Relaxed structures: Ia-3 Dy2O3(110) on F-43m CdS(110)

2 cells of Dy2O3(110) on 6 of CdS(110), with [001] along [1-1-1]; the film is strained by −3.9% and −3.9% in the plane and +3.8% along its normal. The learned potential PET-MAD placed the film on the substrate, for up to three pairs of terminations. DFT then relaxed up to 6 Å on each side of the interface, with the rest of the substrate held and the rest of the film rigid, and the same atoms of each slab alone.

The strained slab of Ia-3 Dy2O3(110) alone (80 Dy and 120 O atoms), relaxed in r2SCAN+rVV10:
200
Lattice="8.2902 5.862 0 -8.2902 11.7241 0 0 0 32" pbc="T T F"
Dy 0.651 6.019 7.096
O 4.647 6.374 7.14
O 0.633 8.176 7.117
O -3.643 9.305 7.14
O 3.302 9.55 7.073
O -7.658 11.107 7.116
O -4.988 12.481 7.074
Dy 0.651 14.812 7.096
O 0.982 3.897 7.283
Dy 6.751 5.62 7.32
Dy -1.539 8.551 7.32
O 0.982 12.689 7.283
Dy 2.766 2.759 7.385
Dy 2.766 11.552 7.385
O -1.138 1.83 7.517
O -1.388 6.258 7.452
O -1.137 10.623 7.517
O -1.389 15.051 7.452
Dy 5.114 8.512 7.582
Dy -3.176 11.443 7.582
Dy 1.968 8.616 8.768
Dy -6.322 11.547 8.766
O 3.964 3.652 8.875
O 1.738 6.298 8.939
O -4.326 6.584 8.875
O 1.738 15.091 8.938
Dy -0.169 2.961 9.062
O -2.154 3.903 9.121
Dy -0.169 11.754 9.063
O -2.154 12.696 9.122
O 1.837 1.968 9.179
Dy 3.973 5.846 9.168
Dy -4.317 8.777 9.167
O 1.838 10.761 9.18
O 6.183 5.39 9.422
O -2.107 8.322 9.422
Dy -2.281 6.024 9.483
O 4.03 8.032 9.46
O -4.26 10.963 9.46
Dy -2.281 14.817 9.483
O -1.147 1.976 10.934
Dy 2.822 3.091 10.859
O 1.132 8.386 10.931
O -1.147 10.769 10.934
O -7.158 11.317 10.931
Dy 2.822 11.885 10.859
O 0.748 3.952 10.986
O 0.748 12.745 10.986
Dy 1.191 6.092 11.118
Dy 5.269 8.944 11.106
Dy -3.022 11.875 11.106
Dy 1.191 14.885 11.118
O -0.964 6.38 11.243
O -0.964 15.173 11.244
O -3.486 5.216 11.281
O 3.307 5.225 11.26
O -4.983 8.156 11.259
O -3.486 14.009 11.281
Dy 7.237 5.716 11.381
Dy -1.054 8.647 11.381
O 4 8.113 12.723
O -4.29 11.044 12.723
O 2.222 2.236 12.814
Dy 0.003 2.816 12.771
O 2.222 11.029 12.814
Dy 0.003 11.609 12.771
O 5.785 5.119 12.98
Dy -2.226 5.867 13.045
O -2.505 8.05 12.98
Dy 1.919 8.8 13.045
Dy -6.371 11.731 13.045
Dy -2.226 14.66 13.045
O -1.947 3.685 13.113
O -1.947 12.478 13.113
Dy 3.835 5.991 13.319
O 1.614 6.569 13.276
Dy -4.455 8.922 13.319
O -6.676 9.5 13.276
O -0.161 0.692 13.367
O -0.161 9.485 13.367
Dy 4.915 8.961 14.708
Dy -3.375 11.892 14.708
O 0.53 3.553 14.846
O -0.97 6.501 14.828
O 0.53 12.347 14.846
O -0.97 15.294 14.828
O -3.478 5.359 14.869
O -3.478 14.152 14.869
Dy 2.648 2.721 14.984
Dy 6.872 5.706 14.986
Dy -1.418 8.637 14.986
Dy 2.648 11.514 14.984
O 3.095 4.859 15.101
O 5.01 6.842 15.143
O -5.195 7.79 15.101
O 2.729 9.237 15.124
O -3.281 9.773 15.143
O -5.562 12.168 15.124
Dy 1 5.71 15.262
Dy 1 14.503 15.262
O -0.197 0.747 16.602
Dy -2.164 5.68 16.65
O -0.197 9.54 16.602
Dy -2.164 14.473 16.65
O -2.358 3.394 16.694
O -2.358 12.187 16.694
Dy -0.154 2.938 16.925
Dy 3.993 5.867 16.926
O 2.027 6.857 16.858
Dy -4.297 8.799 16.926
O -6.263 9.789 16.858
Dy -0.154 11.731 16.925
O 5.959 4.877 16.994
O -2.331 7.808 16.994
O 2.052 2.48 17.154
O -0.11 5.128 17.248
Dy 1.856 8.987 17.198
O 2.052 11.273 17.154
Dy -6.434 11.918 17.198
O -0.109 13.921 17.248
Dy 6.985 6.027 18.589
Dy -1.305 8.958 18.589
O 2.973 4.894 18.707
O -3.036 5.431 18.725
O 4.889 6.878 18.749
O -5.317 7.825 18.707
O -3.401 9.809 18.749
O -3.036 14.224 18.725
Dy 1.113 6.031 18.864
Dy 5.335 9.015 18.864
Dy -2.955 11.946 18.864
Dy 1.113 14.824 18.864
O -0.836 2.321 19.004
O 0.663 8.167 19.022
O 3.171 9.309 18.981
O -7.627 11.098 19.022
O -0.836 11.114 19.004
O -5.12 12.24 18.981
Dy 3.067 2.773 19.142
Dy 3.067 11.566 19.142
O -0.148 5.164 20.468
Dy 4.157 5.747 20.544
Dy -4.133 8.678 20.544
O -0.148 13.957 20.468
O 6.369 5.172 20.579
O -1.922 8.103 20.579
O 1.637 2.183 20.749
O 1.637 10.976 20.749
Dy -2.237 5.863 20.795
Dy 1.939 8.802 20.801
Dy -6.351 11.734 20.801
Dy -2.237 14.656 20.795
O 2.206 6.617 20.856
O -6.085 9.548 20.856
Dy -0.326 3.058 21.056
O -2.546 3.632 21.067
O 3.968 3.619 21.143
O -4.322 6.55 21.143
Dy -0.326 11.851 21.056
O -2.546 12.425 21.067
Dy 0.798 6.05 22.465
Dy 0.798 14.843 22.465
O 4.68 6.501 22.627
O 0.665 8.292 22.581
O -3.61 9.432 22.627
O 3.175 9.413 22.629
O -7.625 11.223 22.581
O -5.115 12.344 22.629
Dy 2.742 2.751 22.821
Dy 6.806 5.681 22.77
Dy -1.484 8.612 22.77
Dy 2.742 11.544 22.821
O -1.055 1.974 22.913
O 0.871 3.904 22.877
O -1.425 6.302 22.862
O -1.055 10.767 22.913
O 0.871 12.697 22.877
O -1.425 15.095 22.862
Dy 5.154 8.694 23.203
Dy -3.136 11.626 23.203
O 4.014 3.653 24.331
O -4.277 6.584 24.331
O 1.8 6.304 24.393
Dy 2.026 8.569 24.375
O -6.49 9.235 24.393
Dy -6.265 11.5 24.375
Dy -0.091 2.992 24.533
Dy -0.091 11.785 24.533
Dy 3.977 5.896 24.613
Dy -4.313 8.827 24.613
O 1.623 1.827 24.779
O -1.97 4.016 24.772
Dy -2.305 6.142 24.815
O 1.623 10.62 24.779
O -1.97 12.809 24.772
Dy -2.305 14.935 24.815
O 6.216 5.369 24.892
O 4.007 8.013 24.949
O -2.074 8.3 24.892
O -4.283 10.944 24.949

The interface (66 Cd, 80 Dy, 120 O and 66 S atoms), relaxed in r2SCAN+rVV10:
332
Lattice="8.2902 5.862 0 -8.2902 11.7241 0 0 0 56" pbc="T T F"
S 2.08 1.59 7.561
S -2.065 7.452 7.561
S 2.08 7.452 7.561
S 6.225 7.452 7.561
S -2.065 13.314 7.561
S 2.08 13.314 7.561
Cd 0.007 0.443 8.21
Cd -4.138 6.305 8.21
Cd 0.007 6.305 8.21
Cd 4.152 6.305 8.21
Cd -4.138 12.167 8.21
Cd 0.007 12.167 8.21
Cd -2.067 2.965 9.658
Cd 2.078 2.965 9.658
Cd -6.213 8.827 9.658
Cd -2.067 8.827 9.658
Cd 2.078 8.827 9.658
Cd -2.067 14.689 9.658
S 0.005 4.418 9.827
S 4.151 4.418 9.827
S -4.14 10.28 9.827
S 0.005 10.28 9.827
S 4.151 10.28 9.827
S 0.005 16.142 9.827
S 2.076 1.511 11.799
S -2.069 7.373 11.799
S 2.076 7.373 11.799
S 6.221 7.373 11.799
S -2.069 13.235 11.799
S 2.076 13.235 11.799
Cd 0.003 0.048 11.893
Cd -4.142 5.91 11.893
Cd 0.003 5.91 11.893
Cd 4.149 5.91 11.893
Cd -4.142 11.772 11.893
Cd 0.003 11.772 11.893
Cd -2.073 2.931 13.903
Cd 2.073 2.931 13.903
S 0 4.397 13.903
S 4.145 4.396 13.903
Cd -6.218 8.793 13.903
Cd -2.072 8.793 13.903
Cd 2.073 8.793 13.903
S -4.145 10.259 13.903
S 0 10.258 13.903
S 4.145 10.259 13.903
Cd -2.073 14.655 13.903
S 0 16.121 13.903
Cd 0 0 15.976
S 2.073 1.466 15.976
Cd -4.145 5.862 15.976
Cd 0 5.862 15.976
Cd 4.145 5.862 15.976
S -2.073 7.328 15.976
S 2.073 7.328 15.976
S 6.218 7.327 15.976
Cd -4.145 11.724 15.976
Cd 0 11.724 15.976
S -2.073 13.19 15.976
S 2.072 13.19 15.976
Cd -2.073 2.931 18.048
Cd 2.073 2.931 18.048
S 0 4.397 18.048
S 4.145 4.396 18.048
Cd -6.218 8.793 18.048
Cd -2.072 8.793 18.048
Cd 2.073 8.793 18.048
S -4.145 10.259 18.048
S 0 10.258 18.048
S 4.145 10.259 18.048
Cd -2.073 14.655 18.048
S 0 16.121 18.048
Cd 0 0 20.121
S 2.073 1.466 20.121
Cd -4.145 5.862 20.121
Cd 0 5.862 20.121
Cd 4.145 5.862 20.121
S -2.073 7.328 20.121
S 2.073 7.328 20.121
S 6.218 7.327 20.121
Cd -4.145 11.724 20.121
Cd 0 11.724 20.121
S -2.073 13.19 20.121
S 2.072 13.19 20.121
Cd -2.073 2.931 22.193
Cd 2.073 2.931 22.193
S 0 4.397 22.193
S 4.145 4.396 22.193
Cd -6.218 8.793 22.193
Cd -2.072 8.793 22.193
Cd 2.073 8.793 22.193
S -4.145 10.259 22.193
S 0 10.258 22.193
S 4.145 10.259 22.193
Cd -2.073 14.655 22.193
S 0 16.121 22.193
Cd -4.241 6.036 24.05
S 6.26 7.173 24.076
Cd -0.086 5.928 24.187
Cd 4.103 5.891 24.224
S 2.023 7.305 24.218
S -6.179 13.108 24.19
Cd 0.017 11.646 24.332
S -1.999 13.183 24.315
S 1.983 13.298 24.337
S -2.144 7.426 24.378
Cd -4.068 11.699 24.368
Cd 0.05 17.445 24.399
Cd 6.056 8.793 25.922
S 3.92 10.104 25.92
Cd 2.335 3.126 25.987
S -0.048 4.17 26.036
S 4.491 4.389 26.204
Cd -6.345 9.008 26.392
S -0.01 10.165 26.445
Cd 1.944 8.559 26.474
Cd -2.19 8.906 26.537
Cd -1.77 14.568 26.483
S -4.218 10.395 26.618
S 0.007 16.417 26.703
Cd -4.192 6.186 27.326
Cd -0.279 5.842 27.848
S 2.06 6.554 27.937
S 5.965 7.817 28.227
S 2.409 2.147 28.274
Cd 4.499 5.788 28.286
S 2.102 13.136 28.273
Cd 0.085 1.594 28.444
S -2.214 7.155 28.481
Cd 0.047 11.684 28.505
S -2.086 13.159 28.541
Cd -4.832 11.642 28.827
O 4.35 5.225 30.398
O -0.366 10.564 30.383
O -6.17 10.823 30.397
Dy 4.001 3.002 30.532
O 2.027 8 30.634
O -0.232 1.695 30.679
Dy -4.139 6.122 30.657
O -4.005 8.327 30.739
Dy 2 5.846 30.752
O -4.097 12.564 30.838
Dy 2.071 14.499 30.808
Dy 6.194 8.725 30.905
O 4.379 9.848 30.881
O -0.13 6.212 31.02
Dy -2.056 11.769 30.959
Dy 0.034 8.506 31.055
O -0.027 15.004 31.222
Dy 0.117 17.199 31.173
O 2.161 3.652 31.297
O 2.189 12.324 31.32
Dy 3.186 8.619 32.326
Dy -5.081 11.429 32.44
O 5.286 7.687 32.533
O -3.359 14.955 32.539
O -1.055 3.779 32.561
Dy 4.825 5.527 32.642
O -3.296 6.246 32.646
O -2.953 10.684 32.636
O -1.038 12.599 32.617
Dy 0.821 2.662 32.669
O 2.756 6.391 32.811
Dy -3.399 8.532 32.781
O 1.173 9.379 32.829
Dy 0.849 11.502 32.759
O 6.989 5.27 32.895
O -1.238 8.188 32.873
O -5.563 9.328 32.895
O -7.068 12.216 32.856
Dy -1.115 5.939 32.989
Dy -1.157 14.751 33.038
O 2.032 3.523 34.353
Dy 6.029 8.803 34.389
O 3.809 9.397 34.434
Dy -2.241 11.768 34.446
O -4.485 12.329 34.434
O 2.052 12.31 34.383
O 0.279 6.52 34.614
O 0.262 15.315 34.638
O -0.289 2.093 34.722
Dy 0.005 8.706 34.671
Dy 4.151 11.624 34.686
Dy -4.177 14.565 34.654
Dy -0.026 17.501 34.694
O -0.29 10.891 34.759
O 4.455 5.077 34.856
Dy 2.232 5.652 34.918
O -3.862 7.986 34.942
O -2.055 5.041 34.989
O -2.097 13.872 35.018
Dy 2.22 14.437 34.956
Dy 1.138 2.678 36.337
Dy 1.138 11.471 36.337
O 7.023 5.135 36.455
O -1.268 8.066 36.455
O 5.525 8.083 36.473
O 1.241 9.211 36.498
O -2.765 11.014 36.473
O -7.049 12.142 36.498
Dy -0.816 5.933 36.612
Dy 3.405 8.919 36.612
Dy -4.885 11.85 36.612
Dy -0.816 14.726 36.612
O 2.96 6.781 36.729
O -5.33 9.712 36.729
O 3.327 2.401 36.753
O 1.048 4.798 36.77
O 3.327 11.194 36.753
O 1.048 13.591 36.77
Dy 5.054 5.93 36.89
Dy -3.236 8.861 36.89
O -2.036 5.03 38.23
O -2.036 13.823 38.23
O 0.121 2.382 38.321
Dy 8.218 5.959 38.279
Dy -0.072 8.89 38.279
O 0.121 11.175 38.321
O 4.027 4.78 38.487
O -4.263 7.711 38.487
Dy 2.061 5.771 38.553
O 0.097 6.762 38.62
Dy 6.208 8.701 38.552
Dy -2.082 11.632 38.552
Dy 2.061 14.564 38.553
O 0.097 15.555 38.62
O 4.004 9.158 38.783
Dy 4.199 11.444 38.827
O -4.286 12.089 38.783
Dy -4.092 14.375 38.827
O 6.161 6.511 38.874
O -2.129 9.442 38.874
Dy -0.931 5.611 40.215
Dy -0.931 14.404 40.215
O 3.078 6.744 40.335
O -5.212 9.675 40.335
O 1.166 4.76 40.376
O 0.799 9.141 40.354
O -7.491 12.072 40.354
O 1.166 13.553 40.376
Dy 0.72 2.622 40.491
Dy 4.942 5.61 40.493
Dy -3.348 8.541 40.493
Dy 0.72 11.415 40.491
O 2.885 2.33 40.608
O -1.399 3.457 40.632
O 2.885 11.123 40.608
O -1.399 12.25 40.632
O -2.898 6.406 40.65
O -2.898 15.199 40.65
Dy 2.989 8.865 40.769
Dy -5.301 11.796 40.769
O 6.2 6.46 42.109
O -2.09 9.391 42.109
Dy 1.906 5.892 42.157
O -0.314 6.47 42.201
Dy 1.906 14.685 42.157
O -0.314 15.263 42.201
Dy -0.009 8.701 42.432
O 4.413 9.451 42.365
Dy 4.135 11.634 42.433
O -3.877 12.382 42.365
Dy -4.155 14.565 42.433
Dy -0.009 17.494 42.432
O 3.857 5.025 42.501
O -4.433 7.956 42.501
O 0.294 2.14 42.661
Dy 6.364 8.579 42.706
O 0.294 10.934 42.661
Dy -1.926 11.511 42.706
O 2.071 8.013 42.756
O -6.219 10.944 42.756
Dy 5.305 5.618 44.105
Dy -2.986 8.549 44.105
O 2.874 2.189 44.2
O 1.379 5.135 44.221
O -2.891 6.28 44.233
O 2.874 10.982 44.2
O 1.379 13.928 44.221
O -2.891 15.073 44.233
Dy -0.735 5.991 44.362
Dy 3.332 8.845 44.38
Dy -4.959 11.776 44.38
Dy -0.735 14.784 44.362
O -1.178 3.849 44.503
O 5.208 7.737 44.541
O -3.082 10.668 44.541
O -1.178 12.642 44.503
Dy 0.896 2.989 44.625
O 7.5 5.35 44.55
O -0.79 8.281 44.55
Dy 0.896 11.782 44.625
Dy 4.086 2.998 46.01
O 2.096 7.94 46.025
O -6.194 10.871 46.025
Dy 4.086 11.791 46.01
O 4.263 5.289 46.061
O -4.027 8.22 46.061
O -0.1 1.858 46.3
Dy 2.05 5.75 46.322
O -0.1 10.651 46.3
Dy 2.05 14.543 46.322
Dy 6.193 8.71 46.418
O 4.218 9.67 46.366
Dy -2.098 11.641 46.418
O -4.072 12.601 46.366
O 2.034 3.557 46.61
O -0.193 6.194 46.55
O 2.034 12.35 46.61
O -0.193 14.987 46.55
Dy 0.035 8.512 46.721
Dy 0.035 17.305 46.721
Dy 3.19 8.417 47.921
Dy -5.101 11.348 47.921
O 5.223 7.604 47.979
O -3.067 10.534 47.979
Dy 0.84 2.662 48.111
O -3.348 6.171 48.051
Dy 0.84 11.455 48.111
O -3.348 14.964 48.051
O -0.946 3.797 48.218
Dy 4.83 5.526 48.179
Dy -3.46 8.457 48.179
O -0.946 12.59 48.218
O 2.726 6.272 48.347
O -5.564 9.203 48.347
O 6.998 5.131 48.384
Dy -1.299 5.912 48.396
O -1.292 8.062 48.384
O 1.39 9.465 48.427
O -6.9 12.396 48.427
Dy -1.299 14.705 48.396

The strained slab of Ia-3 Dy2O3(110) alone (80 Dy and 120 O atoms), relaxed in r2SCAN+rVV10:
200
Lattice="8.2902 5.862 0 -8.2902 11.7241 0 0 0 32" pbc="T T F"
O 4.281 5.284 7.132
O 2.079 7.904 7.057
O -4.008 8.216 7.132
O -6.211 10.835 7.058
O -0.294 1.724 7.232
Dy 4.07 3.113 7.202
Dy -4.22 6.045 7.202
O -0.293 10.517 7.233
O 4.383 9.777 7.253
O -3.907 12.708 7.254
Dy 2.051 5.79 7.414
Dy 2.051 14.584 7.414
Dy -2.013 2.898 7.487
Dy -2.014 11.689 7.487
O -0.125 6.187 7.621
Dy 0.102 8.467 7.647
O -0.124 14.98 7.621
Dy 0.102 17.261 7.647
O 2.116 3.544 7.719
O 2.116 12.338 7.719
Dy 3.228 8.593 8.797
Dy -5.062 11.524 8.798
O -1.057 3.8 9.135
O -3.353 6.213 9.142
O 5.315 7.742 9.094
O -2.976 10.672 9.095
O -1.058 12.592 9.134
O -3.353 15.006 9.142
Dy 0.81 2.644 9.2
Dy 4.882 5.587 9.241
Dy -3.408 8.517 9.241
Dy 0.81 11.437 9.199
O 7.03 5.26 9.425
O 2.754 6.412 9.383
O -1.26 8.191 9.425
O -5.536 9.344 9.383
O 1.242 9.305 9.376
O -7.049 12.237 9.376
Dy -1.139 5.954 9.547
Dy -1.139 14.747 9.546
O 2.04 3.524 10.864
Dy 6.034 8.823 10.949
O 3.813 9.399 10.94
Dy -2.256 11.755 10.949
O -4.477 12.331 10.94
O 2.04 12.317 10.864
O 0.274 6.511 11.145
O 0.274 15.304 11.145
Dy 0.013 8.702 11.206
Dy 4.123 11.627 11.209
Dy -4.167 14.558 11.209
Dy 0.012 17.495 11.206
O -0.287 2.087 11.255
O -0.287 10.88 11.255
O 4.444 5.074 11.42
O -3.846 8.005 11.42
O -2.079 5.064 11.531
Dy 2.229 5.645 11.464
Dy -6.061 8.575 11.464
O -2.079 13.857 11.531
Dy 1.14 2.678 12.859
Dy 1.14 11.47 12.859
O 7.025 5.135 12.977
O -1.266 8.066 12.977
O 5.527 8.083 12.995
O 1.243 9.21 13.02
O -2.763 11.014 12.995
O -7.047 12.141 13.02
Dy -0.814 5.933 13.134
Dy 3.407 8.919 13.134
Dy -4.883 11.85 13.134
Dy -0.814 14.726 13.134
O 3.329 2.401 13.275
O 1.05 4.797 13.292
O 2.963 6.78 13.251
O -5.328 9.711 13.251
O 3.329 11.194 13.275
O 1.05 13.59 13.292
Dy 5.056 5.93 13.412
Dy -3.234 8.861 13.412
O 0.123 2.382 14.844
O -2.034 5.03 14.752
Dy 8.22 5.958 14.801
Dy -0.07 8.889 14.801
O 0.123 11.175 14.844
O -2.034 13.823 14.752
O 4.029 4.78 15.009
O -4.261 7.711 15.009
Dy 2.063 5.771 15.075
O 0.1 6.761 15.142
Dy 6.21 8.701 15.074
Dy -2.08 11.632 15.074
Dy 2.063 14.564 15.075
O 0.099 15.554 15.142
O 4.006 9.157 15.305
Dy 4.201 11.444 15.349
O -4.284 12.088 15.305
Dy -4.089 14.375 15.349
O 6.163 6.511 15.396
O -2.127 9.442 15.396
Dy -0.929 5.61 16.737
Dy -0.929 14.403 16.737
O 1.168 4.76 16.898
O 3.08 6.743 16.857
O 0.801 9.14 16.876
O -5.21 9.674 16.857
O -7.489 12.071 16.876
O 1.168 13.553 16.898
Dy 0.722 2.622 17.014
Dy 4.944 5.609 17.015
Dy -3.346 8.54 17.015
Dy 0.722 11.415 17.014
O 2.887 2.33 17.131
O 2.887 11.123 17.131
O -1.397 3.456 17.154
O -2.896 6.405 17.172
O -1.397 12.249 17.154
O -2.896 15.199 17.172
Dy 2.991 8.864 17.291
Dy -5.299 11.795 17.291
O 6.203 6.459 18.631
O -2.088 9.39 18.631
Dy 1.908 5.892 18.679
O -0.312 6.47 18.724
Dy 1.908 14.685 18.679
O -0.312 15.263 18.724
O 4.415 9.451 18.887
O -3.875 12.382 18.887
O 3.859 5.024 19.023
O -4.431 7.955 19.023
Dy -0.007 8.701 18.955
Dy 4.137 11.634 18.955
Dy -4.153 14.565 18.955
Dy -0.007 17.494 18.955
O 0.297 2.14 19.183
Dy 6.366 8.579 19.228
O 0.297 10.933 19.183
Dy -1.924 11.51 19.228
O 2.073 8.012 19.278
O -6.217 10.943 19.278
Dy 5.307 5.617 20.627
Dy -2.983 8.548 20.627
O 2.876 2.188 20.722
O 1.381 5.134 20.743
O 2.876 10.981 20.722
O 1.381 13.927 20.743
O -2.889 6.28 20.755
O -2.889 15.073 20.755
Dy -0.732 5.99 20.884
Dy 3.334 8.844 20.903
Dy -4.957 11.775 20.903
Dy -0.733 14.784 20.884
O -1.176 3.848 21.025
O -1.176 12.641 21.025
Dy 0.898 2.989 21.148
O 7.503 5.35 21.072
O 5.21 7.737 21.063
O -0.788 8.281 21.072
O -3.08 10.668 21.063
Dy 0.898 11.782 21.148
Dy 4.088 2.997 22.532
O 2.098 7.939 22.547
O -6.192 10.87 22.547
Dy 4.088 11.79 22.532
O 4.266 5.289 22.583
O -4.025 8.22 22.583
O -0.097 1.858 22.822
Dy 2.052 5.75 22.844
O -0.097 10.651 22.822
Dy 2.052 14.543 22.844
Dy 6.195 8.709 22.94
O 4.221 9.67 22.888
Dy -2.095 11.64 22.94
O -4.069 12.601 22.888
O 2.036 3.557 23.132
O -0.191 6.193 23.072
O 2.036 12.35 23.132
O -0.19 14.986 23.072
Dy 0.037 8.511 23.243
Dy 0.037 17.305 23.243
Dy 3.192 8.417 24.444
Dy -5.099 11.348 24.444
O 5.225 7.603 24.502
O -3.065 10.534 24.502
Dy 0.842 2.662 24.633
O -3.346 6.17 24.574
Dy 0.842 11.455 24.633
O -3.346 14.963 24.574
O -0.944 3.797 24.74
Dy 4.832 5.526 24.701
Dy -3.458 8.457 24.701
O -0.944 12.59 24.74
O 7 5.131 24.906
Dy -1.297 5.911 24.918
O 2.728 6.272 24.869
O -1.29 8.062 24.906
O -5.562 9.203 24.869
O 1.392 9.465 24.949
O -6.898 12.396 24.949
Dy -1.297 14.704 24.918
